Relaxed crystal structures

AgMnSn6O16 (Pmmm), relaxed in r2SCAN:
{"group": "Pmmm", "cell": {"a": 6.329, "b": 6.674, "c": 6.677}, "sites": [["Ag", "1a", 0, 0, 0], ["Mn", "1h", 0.5, 0.5, 0.5], ["Sn", "1b", 0.5, 0, 0], ["Sn", "1g", 0, 0.5, 0.5], ["Sn", "2k", 0.2502, 0.5, 0], ["Sn", "2j", 0.2552, 0, 0.5], ["O", "2q", 0, 0, 0.3134], ["O", "2t", 0.5, 0.5, 0.2031], ["O", "2s", 0.5, 0, 0.3035], ["O", "2r", 0, 0.5, 0.195], ["O", "4y", 0.2504, 0.1938, 0], ["O", "4z", 0.2667, 0.3139, 0.5]]}

BiGaSn2O8 (Immm), relaxed in r2SCAN:
{"group": "Immm", "cell": {"a": 6.348, "b": 6.729, "c": 6.717}, "sites": [["Bi", "2a", 0, 0, 0], ["Ga", "2b", 0, 0.5, 0.5], ["Sn", "4f", 0.2431, 0.5, 0], ["O", "4i", 0, 0, 0.311], ["O", "4j", 0.5, 0, 0.2995], ["O", "8n", 0.2595, 0.1926, 0]]}

BiInSn2O8 (Immm), relaxed in r2SCAN:
{"group": "Immm", "cell": {"a": 6.52, "b": 6.838, "c": 6.851}, "sites": [["Bi", "2a", 0, 0, 0], ["In", "2b", 0, 0.5, 0.5], ["Sn", "4f", 0.2421, 0.5, 0], ["O", "4i", 0, 0, 0.3137], ["O", "4j", 0.5, 0, 0.3092], ["O", "8n", 0.2434, 0.1984, 0]]}

BiAlSn2O8 (Immm), relaxed in r2SCAN:
{"group": "Immm", "cell": {"a": 6.287, "b": 6.671, "c": 6.677}, "sites": [["Bi", "2a", 0, 0, 0], ["Al", "2b", 0, 0.5, 0.5], ["Sn", "4f", 0.2427, 0.5, 0], ["O", "4i", 0, 0, 0.31], ["O", "4j", 0.5, 0, 0.2957], ["O", "8n", 0.2664, 0.19, 0]]}

BiGaHfSnO8 (Imm2), relaxed in r2SCAN:
{"group": "Imm2", "cell": {"a": 6.769, "b": 6.732, "c": 6.37}, "sites": [["Bi", "2a", 0, 0, 0], ["Ga", "2a", 0, 0, 0.5046], ["Sn", "2b", 0, 0.5, 0.7465], ["Hf", "2b", 0, 0.5, 0.2629], ["O", "4d", 0, 0.3098, -0.0001], ["O", "4d", 0, 0.2981, 0.503], ["O", "4c", 0.1927, 0, 0.2603], ["O", "4c", 0.193, 0, 0.7425]]}

Bi2ZnSnO8 (C2/c), relaxed in r2SCAN:
{"group": "C2/c", "cell": {"a": 9.649, "b": 11.636, "c": 5.283, "beta": 90.2}, "sites": [["Zn", "4e", 0, 0.6634, 0.25], ["Sn", "4e", 0, 0.1719, 0.25], ["Bi", "8f", 0.2471, 0.411, 0.2534], ["O", "8f", 0.1301, 0.0546, 0.0775], ["O", "8f", 0.1363, 0.4485, 0.5839], ["O", "8f", 0.1138, 0.3, 0.073], ["O", "8f", 0.1147, 0.1984, 0.5728]]}

BiAlSn6O16 (C2/m), relaxed in r2SCAN:
{"group": "C2/m", "cell": {"a": 9.471, "b": 6.342, "c": 9.5, "beta": 90.08}, "sites": [["Bi", "2a", 0, 0, 0], ["Al", "2b", 0, 0.5, 0], ["Sn", "2c", 0, 0, 0.5], ["Sn", "2d", 0, 0.5, 0.5], ["Sn", "8j", 0.2497, 0.2462, 0.247], ["O", "4i", 0.1519, 0, 0.8442], ["O", "4i", 0.1516, 0.5, 0.8555], ["O", "8j", 0.0941, 0.2668, 0.0943], ["O", "4i", 0.1481, 0, 0.3422], ["O", "4i", 0.1551, 0.5, 0.3465], ["O", "8j", 0.0986, 0.2505, 0.5971]]}

BiAlSn6O16 (C2/m), relaxed in r2SCAN:
{"group": "C2/m", "cell": {"a": 9.247, "b": 6.704, "c": 9.222, "beta": 93.17}, "sites": [["Bi", "2a", 0, 0, 0], ["Al", "2d", 0, 0.5, 0.5], ["Sn", "4i", 0.261, 0, 0.2582], ["Sn", "4i", 0.3745, 0, 0.8644], ["Sn", "4i", 0.1264, 0, 0.6146], ["O", "4g", 0, 0.3117, 0], ["O", "4h", 0, 0.2028, 0.5], ["O", "8j", 0.2595, 0.3049, 0.247], ["O", "4i", 0.2284, 0, 0.0292], ["O", "4i", 0.0341, 0, 0.2267], ["O", "4i", 0.4811, 0, 0.2905], ["O", "4i", 0.2921, 0, 0.4777]]}

BiScSn6O16 (C2/m), relaxed in r2SCAN:
{"group": "C2/m", "cell": {"a": 9.358, "b": 6.779, "c": 9.338, "beta": 93}, "sites": [["Bi", "2a", 0, 0, 0], ["Sc", "2d", 0, 0.5, 0.5], ["Sn", "4i", 0.2554, 0, 0.2543], ["Sn", "4i", 0.3746, 0, 0.8679], ["Sn", "4i", 0.1256, 0, 0.6172], ["O", "4g", 0, 0.31, 0], ["O", "4h", 0, 0.1933, 0.5], ["O", "8j", 0.2545, 0.3066, 0.2485], ["O", "4i", 0.2262, 0, 0.0285], ["O", "4i", 0.0311, 0, 0.2238], ["O", "4i", 0.4725, 0, 0.2743], ["O", "4i", 0.2769, 0, 0.4703]]}

BiAlSn6O16 (Cm), relaxed in r2SCAN:
{"group": "Cm", "cell": {"a": 9.237, "b": 6.704, "c": 9.225, "beta": 93.16}, "sites": [["Bi", "2a", 0.0071, 0, 0.0062], ["Al", "2a", 0.2552, 0, 0.2536], ["Sn", "2a", 0.493, 0, 0.4949], ["Sn", "2a", 0.747, 0, 0.7473], ["Sn", "2a", 0.3738, 0, 0.8745], ["Sn", "2a", 0.6267, 0, 0.1374], ["Sn", "2a", 0.1273, 0, 0.6167], ["Sn", "2a", 0.8729, 0, 0.3725], ["O", "4b", 0.0068, 0.3104, -0.0021], ["O", "4b", 0.2534, 0.2962, 0.2493], ["O", "4b", 0.4942, 0.3055, 0.5023], ["O", "4b", 0.7472, 0.306, 0.7509], ["O", "2a", 0.2334, 0, 0.0399], ["O", "2a", 0.0429, 0, 0.2304], ["O", "2a", 0.4615, 0, 0.2735], ["O", "2a", 0.2721, 0, 0.4602], ["O", "2a", 0.7171, 0, 0.5259], ["O", "2a", 0.5242, 0, 0.7209], ["O", "2a", 0.9728, 0, 0.7766], ["O", "2a", 0.7783, 0, 0.9734]]}

BiAlSn6O16 (P2), relaxed in r2SCAN:
{"group": "P2", "cell": {"a": 9.409, "b": 5.723, "c": 5.193, "beta": 90.26}, "sites": [["Bi", "1a", 0, 0.1453, 0], ["Al", "1b", 0, 0.8244, 0.5], ["Sn", "1c", 0.5, 0.1695, 0], ["Sn", "1d", 0.5, 0.835, 0.5], ["Sn", "2e", 0.2464, 0.6691, -0.0081], ["Sn", "2e", 0.2469, 0.3377, 0.5019], ["O", "2e", 0.1361, 0.3866, 0.1645], ["O", "2e", 0.1139, 0.0912, 0.6597], ["O", "2e", 0.3637, 0.3963, 0.8276], ["O", "2e", 0.3836, 0.1099, 0.3282], ["O", "2e", 0.364, 0.6076, 0.3238], ["O", "2e", 0.3838, 0.8967, 0.8281], ["O", "2e", 0.1281, 0.6135, 0.6614], ["O", "2e", 0.1103, 0.8755, 0.1934]]}
